Relaxed point defects in Ba12V4O19 (C2/m)

Each is one defect in a periodic cell, named by the atoms that it adds and removes. Nearby atoms may have rearranged, and its site needn't be the most stable one. Unless it was free, the lattice is the bulk crystal's, which may come from another functional.

One O vacancy (Ba24O37V8, net moment 10 μB), relaxed in r2SCAN:
69
Lattice="-10.2492 0 -0.028 10.2353 0 -10.2495 0 -11.9049 0" pbc="T T T"
Ba 7.657 -5.952 -9.509
Ba 2.556 0 -9.501
O 7.691 -10.051 -9.099
O 2.546 -7.837 -9.093
O 2.546 -4.068 -9.093
O 7.691 -1.854 -9.099
Ba 0.74 -5.952 -7.814
Ba -0.772 0 -7.821
Ba 5.864 0 -7.812
V -2.562 -8.935 -7.689
O 6.27 -7.794 -7.689
Ba 4.351 -5.952 -7.729
O 6.27 -4.111 -7.689
V -2.562 -2.97 -7.689
O 1.144 -10.114 -7.586
O 3.954 -10.08 -7.559
V 2.534 -8.941 -7.647
O -1.162 -7.771 -7.589
O -1.162 -4.134 -7.589
V 2.534 -2.964 -7.647
O 1.144 -1.791 -7.586
O 3.954 -1.825 -7.559
O -2.551 -10.122 -6.306
O 2.459 -7.746 -6.276
O 2.459 -4.159 -6.276
O -2.551 -1.783 -6.306
Ba -2.649 -5.952 -5.917
Ba 2.56 0 -5.867
Ba -0.007 -8.898 -5.139
Ba 5.118 -8.778 -5.125
O 5.118 -5.952 -5.125
Ba 5.118 -3.127 -5.125
Ba -0.007 -3.007 -5.139
Ba 2.635 -5.952 -4.361
Ba -2.574 0 -4.41
O 2.537 -10.122 -3.972
O -2.473 -7.746 -4.002
O -2.473 -4.159 -4.002
O 2.537 -1.783 -3.972
O -3.968 -10.08 -2.719
O -1.158 -10.114 -2.692
O 1.148 -7.771 -2.688
O 1.148 -4.134 -2.688
O -3.968 -1.825 -2.719
O -1.158 -1.791 -2.692
V -2.548 -8.941 -2.631
V 2.548 -8.935 -2.588
O -6.284 -7.794 -2.589
O -6.284 -4.111 -2.589
V -2.548 -2.964 -2.631
V 2.548 -2.97 -2.588
Ba -4.364 -5.952 -2.548
Ba -0.754 -5.952 -2.464
Ba -5.878 0 -2.465
Ba 0.758 0 -2.456
O -7.704 -10.051 -1.179
O -2.56 -7.837 -1.185
O -2.56 -4.068 -1.185
O -7.704 -1.854 -1.179
Ba -7.67 -5.952 -0.769
Ba -2.57 0 -0.777
Ba -5.125 -8.862 -0.014
Ba 0 -8.933 0
O -5.125 -5.952 -0.014
O 0 -5.952 0
Ba -5.125 -3.043 -0.014
Ba 0 -2.972 0
O -5.125 0 -0.014
O 0 0 0
